Relaxed structures: Mg(OH)2 on arsenene

In the stack, the two sheets are strained by up to about 3% to share a cell.

The stack (As6H8Mg4O8), relaxed in r2SCAN+rVV10:
26
Lattice="6.2055 0 0 -3.1028 5.3742 0 0 0 22.0122" pbc="T T F"
As 6.204 0 7.002
As 3.102 1.791 7.002
As -0.001 3.583 7.003
As 2.068 0 8.377
As 5.17 1.792 8.375
As 2.068 3.582 8.378
H 1.861 1.064 11.021
H 4.964 1.068 11.022
H 0.309 3.753 11.02
H 3.41 3.753 11.021
O 1.86 1.067 11.981
O 4.962 1.063 11.982
O 0.308 3.752 11.98
O 3.413 3.752 11.981
Mg 0.315 0.17 13.02
Mg 3.418 0.17 13.02
Mg -1.237 2.857 13.02
Mg 1.866 2.857 13.019
O 0.31 1.962 14.055
O 3.413 1.962 14.055
O -1.241 4.649 14.055
O 1.861 4.649 14.055
H 0.309 1.961 15.014
H 3.412 1.961 15.014
H -1.242 4.648 15.014
H 1.86 4.648 15.014
